Relaxed surfaces of InOCl (P4/nmm)

Miller indices refer to the conventional cell with roughly a = 3.9 Å, c = 9.2 Å. A slab's termination, or an adsorbate's site, needn't be the most stable one. Unless it was free, the lattice is the bulk crystal's, which may come from another functional.

A (001) slab (4 Cl, 4 In and 4 O atoms), relaxed in r2SCAN:
12
Lattice="3.9454 0 0 0 3.9454 0 0 0 29.9748" pbc="T T F"
Cl 0.986 0.986 7.17
In 0.986 0.986 9.465
O 2.959 0.986 10.398
O 0.986 2.959 10.398
In 2.959 2.959 11.331
Cl 2.959 2.959 13.626
Cl 0.986 0.986 16.349
In 0.986 0.986 18.644
O 2.959 0.986 19.577
O 0.986 2.959 19.577
In 2.959 2.959 20.51
Cl 2.959 2.959 22.805

A (001) slab (6 Cl, 6 In and 6 O atoms), relaxed in r2SCAN with the first 6 atoms held:
18
Lattice="3.9454 0 0 0 3.9454 0 0 0 39.1534" pbc="T T F"
Cl 0.986 0.986 16.349
In 0.986 0.986 18.644
O 2.959 0.986 19.577
O 0.986 2.959 19.577
In 2.959 2.959 20.51
Cl 2.959 2.959 22.805
Cl 0.986 0.986 7.17
In 0.986 0.986 9.465
O 2.959 0.986 10.398
O 0.986 2.959 10.398
In 2.959 2.959 11.331
Cl 2.959 2.959 13.626
Cl 0.986 0.986 25.527
In 0.986 0.986 27.822
O 2.959 0.986 28.755
O 0.986 2.959 28.755
In 2.959 2.959 29.688
Cl 2.959 2.959 31.983
